Relaxed surfaces of Al3GaP4 (P21/c)

Miller indices refer to the conventional cell with roughly a = 15.5 Å, b = 6.7 Å, c = 6.4 Å, beta = 90.1°. A slab's termination, or an adsorbate's site, needn't be the most stable one. Unless it was free, the lattice is the bulk crystal's, which may come from another functional.

A (100) slab (12 Al, 4 Ga and 16 P atoms), relaxed in r2SCAN+rVV10 with the first 16 atoms held:
32
Lattice="6.3911 0 0 0 6.6953 0 0 0 27.5257" pbc="T T F"
Al 2.127 0.591 10.915
P 4.507 0.557 10.917
P 1.311 2.791 10.917
Al 5.322 2.757 10.915
Ga 2.132 3.932 12.804
P 4.502 3.905 12.802
P 1.307 6.138 12.802
Ga 5.328 6.111 12.804
Al 2.122 0.577 14.712
P 4.496 0.557 14.708
P 1.301 2.791 14.708
Al 5.317 2.771 14.712
Al 2.126 3.934 16.598
P 4.507 3.909 16.607
P 1.312 6.134 16.607
Al 5.321 6.109 16.598
P 5.027 0.486 6.846
P 1.832 2.861 6.846
Ga 0.793 0.921 7.463
Ga 3.988 2.427 7.463
Al 1.067 3.899 8.806
Al 4.263 6.144 8.806
P 5.065 3.932 8.857
P 1.869 6.111 8.857
Al 1.068 0.548 18.721
P 5.059 0.583 18.656
P 1.863 2.765 18.656
Al 4.263 2.799 18.721
Al 0.798 4.28 20.062
Al 3.994 5.763 20.062
P 5.032 3.821 20.683
P 1.836 6.222 20.683

A (100) slab (12 Al, 4 Ga and 16 P atoms), relaxed in r2SCAN+rVV10:
32
Lattice="6.3911 0 0 0 6.6953 0 0 0 27.3807" pbc="T T F"
P 5.04 0.466 6.783
P 1.844 2.882 6.783
Al 0.828 0.91 7.371
Al 4.023 2.438 7.371
Al 1.096 3.885 8.777
Al 4.291 6.158 8.777
P 5.083 3.912 8.852
P 1.888 6.131 8.852
Ga 1.067 0.579 10.785
P 5.081 0.552 10.754
P 1.885 2.796 10.754
Ga 4.263 2.769 10.785
Al 1.07 3.934 12.649
Al 4.265 6.109 12.649
P 5.079 3.907 12.667
P 1.883 6.136 12.667
Al 2.126 0.586 14.731
P 4.508 0.559 14.714
P 1.312 2.788 14.714
Al 5.321 2.761 14.731
Ga 2.129 3.927 16.596
P 4.506 3.899 16.627
P 1.31 6.144 16.627
Ga 5.324 6.116 16.596
P 4.504 0.565 18.529
P 1.308 2.783 18.529
Al 2.1 0.538 18.603
Al 5.295 2.81 18.603
Al 2.368 4.257 20.01
Al 5.563 5.786 20.01
P 4.547 3.813 20.598
P 1.351 6.23 20.598

A (410) slab (48 Al, 16 Ga and 64 P atoms), relaxed in r2SCAN+rVV10:
128
Lattice="6.3911 0 0 0.0094 30.9381 0 0 0 25.2211" pbc="T T F"
P 5.013 1.934 6.848
P 4.986 5.79 6.844
P 4.995 9.625 6.811
P 4.597 13.504 6.831
P 4.584 17.415 6.819
P 4.608 25.114 6.832
P 5.004 28.98 6.845
P 4.605 21.278 6.86
Al 2.441 13.639 7.44
Al 0.741 5.801 7.535
Al 0.741 9.63 7.489
Al 2.459 17.447 7.536
Ga 2.469 21.289 7.541
Al 2.462 25.117 7.504
Al 0.767 29.118 7.466
Ga 0.74 1.973 7.559
P 1.954 0.062 8.046
Ga 4.357 3.859 8.033
Al 4.361 7.72 8.044
P 1.248 15.524 8.019
Al 5.201 15.461 7.969
Al 5.235 19.327 8.03
Al 4.395 30.921 8.004
P 1.929 3.88 8.135
P 1.922 7.726 8.14
Al 4.367 11.494 8.087
P 1.273 19.368 8.116
P 1.287 23.205 8.146
Ga 5.234 23.204 8.062
Al 5.232 26.98 8.115
P 1.926 11.503 8.2
P 1.278 26.983 8.234
P 5.082 3.894 10.307
P 5.08 7.743 10.338
P 4.518 19.365 10.304
Al 1.073 3.927 10.376
Ga 1.057 7.766 10.406
Al 1.071 11.602 10.419
P 5.09 11.582 10.36
P 5.046 15.435 10.376
Al 1.015 15.455 10.42
Al 2.133 19.401 10.36
Al 2.132 23.237 10.407
P 4.506 23.225 10.354
P 4.508 27.065 10.385
Al 2.186 30.934 10.448
P 4.546 30.902 10.409
Ga 2.144 27.082 10.453
P 1.896 5.837 11.448
Al 4.282 5.8 11.407
Al 5.314 21.277 11.404
P 1.317 1.888 11.548
Al 5.32 1.876 11.519
P 1.903 9.668 11.495
Ga 4.277 9.652 11.451
P 1.893 13.535 11.491
Al 4.277 13.502 11.473
Al 4.269 17.34 11.502
P 1.878 17.351 11.511
P 1.31 21.299 11.451
P 1.299 25.146 11.512
Al 5.311 25.132 11.483
P 1.314 29.01 11.511
Ga 5.327 28.973 11.497
P 4.488 1.923 13.726
Al 1.071 9.715 13.702
P 5.074 9.703 13.673
P 5.087 13.52 13.71
Ga 1.073 13.557 13.724
Al 1.09 17.397 13.738
P 5.102 17.383 13.709
Al 2.132 25.19 13.719
P 4.522 25.178 13.71
Al 2.124 29.027 13.748
P 4.507 28.994 13.73
Ga 2.114 1.939 13.77
Al 2.11 5.792 13.814
P 4.495 5.754 13.773
P 5.091 21.231 13.77
Al 1.086 21.252 13.817
Ga 5.334 3.826 14.815
Al 5.318 7.665 14.846
P 1.855 11.627 14.812
Al 4.215 11.595 14.773
Ga 4.257 15.447 14.768
P 1.893 15.465 14.836
Al 4.269 19.293 14.814
P 1.355 27.095 14.845
Al 5.385 27.075 14.801
Al 5.329 30.927 14.802
P 1.301 0.01 14.861
P 1.312 3.849 14.883
P 1.309 7.697 14.914
P 1.894 19.305 14.867
Al 4.267 23.129 14.861
P 1.883 23.165 14.917
P 4.465 0.089 17.021
P 5.122 15.546 16.987
Al 2.024 0.098 17.134
P 4.469 3.866 17.081
P 4.462 7.712 17.086
Al 1.169 15.55 17.106
P 5.114 19.325 17.075
P 5.127 23.162 17.105
Al 2.03 3.872 17.177
Ga 2.034 7.733 17.188
P 4.437 11.529 17.175
Al 2.005 11.609 17.217
Ga 1.166 19.325 17.159
Al 1.165 23.203 17.191
P 5.153 27.006 17.202
Al 1.199 27.069 17.252
Al 5.65 1.961 17.732
Al 5.65 5.79 17.686
Ga 5.651 9.619 17.662
Al 3.938 17.413 17.717
Ga 3.931 21.241 17.68
Al 3.941 25.083 17.685
Al 5.633 13.412 17.755
Al 3.96 28.89 17.781
P 1.397 1.966 18.41
P 1.405 5.802 18.377
P 1.378 9.658 18.373
P 1.397 13.55 18.376
P 1.793 17.416 18.39
P 1.796 21.252 18.362
P 1.817 25.114 18.402
P 1.804 29.026 18.39

A (210) slab (36 Al, 12 Ga and 48 P atoms), relaxed in r2SCAN+rVV10:
96
Lattice="6.3911 0 0 0.0094 20.4752 0 0 0 29.5333" pbc="T T F"
P 5.059 1.917 6.808
P 1.893 20.011 7.245
Al 0.835 1.57 7.481
Ga 4.043 0.098 7.741
P 5.024 5.539 7.997
P 4.526 15.786 8.061
P 1.328 13.433 8.521
P 1.949 3.29 8.633
Al 4.383 3.354 8.565
Al 0.767 5.296 8.65
Al 2.345 15.48 8.719
Ga 5.545 13.966 9.022
P 4.576 9.182 9.242
Al 1.155 19.451 9.403
P 5.146 19.44 9.463
Al 4.381 6.877 9.812
P 1.945 6.834 9.936
Al 2.422 9.11 9.902
Al 5.251 17.094 9.872
P 1.269 17.138 9.955
P 5.112 2.586 10.727
P 4.484 12.783 10.741
Al 2.092 12.866 10.678
Ga 1.096 2.57 10.786
Al 5.274 10.542 10.996
P 1.923 0.396 11.129
Al 4.313 0.402 11.149
P 1.278 10.685 11.117
P 5.108 6.217 11.991
P 4.48 16.443 12.025
Al 1.089 6.2 12.065
Ga 2.102 16.458 12.074
P 1.927 4.018 12.44
Ga 4.302 4.031 12.395
Al 5.3 14.248 12.441
P 1.292 14.26 12.439
P 5.062 9.843 13.282
Al 1.041 9.85 13.341
P 4.506 20.048 13.356
Al 2.125 20.082 13.357
P 1.909 7.679 13.71
Al 4.291 7.658 13.68
P 1.297 17.904 13.741
Ga 5.319 17.868 13.707
Al 1.08 3.342 14.536
P 5.093 3.343 14.504
Al 2.127 13.601 14.546
P 4.511 13.569 14.543
P 1.298 1.036 15.03
Al 5.311 1.036 14.998
P 1.889 11.285 14.991
Al 4.273 11.253 14.987
P 5.104 6.95 15.793
Ga 1.081 6.986 15.827
P 4.492 17.175 15.823
Al 2.109 17.196 15.854
P 1.895 4.806 16.177
Al 4.276 4.772 16.176
Al 5.359 15.004 16.192
P 1.338 15.011 16.251
Ga 2.089 0.347 17.138
P 4.465 0.36 17.093
Al 1.1 10.606 17.093
P 5.108 10.594 17.094
P 1.92 8.411 17.508
Ga 4.299 8.396 17.459
P 1.293 18.637 17.543
Al 5.312 18.654 17.468
Al 2.078 3.977 18.385
P 4.468 3.983 18.404
P 5.122 14.169 18.416
Al 1.127 14.312 18.537
Ga 5.295 1.808 18.747
P 1.279 1.793 18.806
P 1.916 12.071 18.792
Al 4.308 11.988 18.855
P 5.131 7.716 19.579
Al 3.978 15.744 19.632
P 4.456 18.02 19.598
Al 1.149 7.76 19.662
Al 2.02 17.977 19.721
P 1.255 5.414 20.07
Al 5.245 5.403 20.13
P 1.825 15.672 20.291
Ga 0.856 10.888 20.512
Al 4.055 9.374 20.814
P 4.442 1.089 20.901
Al 5.633 19.558 20.884
Al 2.008 1.024 20.968
P 5.073 11.421 21.012
P 1.874 9.068 21.472
P 1.376 19.314 21.536
Ga 2.348 4.28 21.792
Al 5.556 2.809 22.053
P 4.508 4.843 22.288
P 1.332 2.462 22.725

A (110) slab (24 Al, 8 Ga and 32 P atoms), relaxed in r2SCAN+rVV10 with the first 24 atoms held:
64
Lattice="6.3911 0 0 0.0094 16.8746 0 0 0 25.7386" pbc="T T F"
P 1.895 4.204 10.82
Al 4.269 4.201 10.8
Al 1.07 6.393 11.119
P 5.079 6.391 11.092
P 1.31 10.9 11.573
Al 5.327 10.888 11.556
P 4.512 13.091 11.839
Ga 2.142 13.101 11.865
P 1.884 0.724 12.324
Al 4.264 0.709 12.293
Ga 1.063 2.909 12.623
P 5.084 2.897 12.599
P 1.884 7.274 13.135
Al 4.265 7.256 13.116
Al 2.135 9.619 13.372
P 4.517 9.6 13.352
P 1.316 13.977 13.889
Ga 5.337 13.965 13.865
Al 2.136 16.166 14.194
P 4.516 16.15 14.164
P 1.889 3.783 14.649
Ga 4.259 3.774 14.623
Al 1.074 5.986 14.931
P 5.091 5.974 14.915
P 1.844 4.572 6.861
P 4.531 6.996 7.062
Al 4.084 4.754 7.359
Al 2.309 6.696 7.614
P 1.342 11.28 7.584
P 4.541 13.65 7.856
Ga 5.555 11.622 8.215
P 1.839 1.045 8.301
Al 2.355 13.175 8.394
Al 1.205 3.284 8.714
P 5.172 3.272 8.77
Ga 3.978 1.278 8.918
Al 5.275 7.769 9.134
P 1.272 7.892 9.274
P 4.489 9.991 9.511
Al 2.1 10.097 9.477
Al 5.282 14.343 9.972
P 1.297 14.405 10.064
Al 1.155 16.791 10.228
P 5.147 16.704 10.283
Al 5.289 10.432 15.423
P 1.311 10.493 15.391
P 4.484 12.654 15.675
Al 2.09 12.701 15.764
Al 5.252 0.118 16.248
P 1.265 0.155 16.22
P 5.117 2.491 16.428
Al 1.137 2.517 16.514
Al 0.774 8.834 16.923
P 1.949 6.839 17
Al 4.38 6.929 17.004
Al 5.549 13.932 17.317
P 4.978 9.163 17.389
Ga 2.365 15.447 17.54
P 1.338 13.427 17.871
Al 4.042 3.742 18.077
P 4.533 15.821 18.153
Ga 0.819 5.216 18.274
P 1.872 3.215 18.634
P 5.054 5.637 18.879

A (100) slab (24 Al, 8 Ga and 32 P atoms), relaxed in r2SCAN+rVV10 with the first 32 atoms held:
64
Lattice="6.3911 0 0 0 6.6953 0 0 0 42.8702" pbc="T T F"
Al 2.127 0.591 14.718
P 4.507 0.557 14.72
P 1.311 2.791 14.72
Al 5.322 2.757 14.718
Ga 2.132 3.932 16.607
P 4.502 3.905 16.606
P 1.307 6.138 16.606
Ga 5.328 6.111 16.607
Al 2.122 0.577 18.516
P 4.496 0.557 18.511
P 1.301 2.791 18.511
Al 5.317 2.771 18.516
Al 2.126 3.934 20.401
P 4.507 3.909 20.411
P 1.312 6.134 20.411
Al 5.321 6.109 20.401
Al 1.06 0.586 22.469
P 5.07 0.561 22.459
P 1.874 2.787 22.459
Al 4.256 2.761 22.469
Al 1.064 3.924 24.354
P 5.081 3.904 24.359
P 1.886 6.139 24.359
Al 4.26 6.119 24.354
Ga 1.054 0.584 26.263
P 5.075 0.557 26.264
P 1.879 2.791 26.264
Ga 4.25 2.763 26.263
Al 1.06 3.939 28.152
P 5.071 3.905 28.15
P 1.875 6.138 28.15
Al 4.255 6.104 28.152
P 5.043 0.466 6.779
P 1.847 2.881 6.779
Al 0.831 0.91 7.367
Al 4.027 2.438 7.367
Al 1.098 3.885 8.774
P 5.085 3.913 8.847
P 1.89 6.13 8.847
Al 4.294 6.158 8.774
Ga 1.069 0.579 10.78
P 5.083 0.552 10.753
P 1.887 2.796 10.753
Ga 4.264 2.769 10.78
Al 1.073 3.931 12.651
P 5.081 3.909 12.661
P 1.886 6.134 12.661
Al 4.268 6.112 12.651
Al 2.113 0.583 30.219
P 4.496 0.561 30.21
P 1.3 2.787 30.21
Al 5.309 2.764 30.219
Ga 2.117 3.927 32.09
P 4.495 3.899 32.117
P 1.299 6.144 32.117
Ga 5.313 6.116 32.09
P 4.492 0.565 34.023
P 1.296 2.783 34.023
Al 2.088 0.537 34.096
Al 5.283 2.811 34.096
Al 2.355 4.258 35.503
Al 5.551 5.785 35.503
P 4.534 3.814 36.091
P 1.339 6.229 36.091
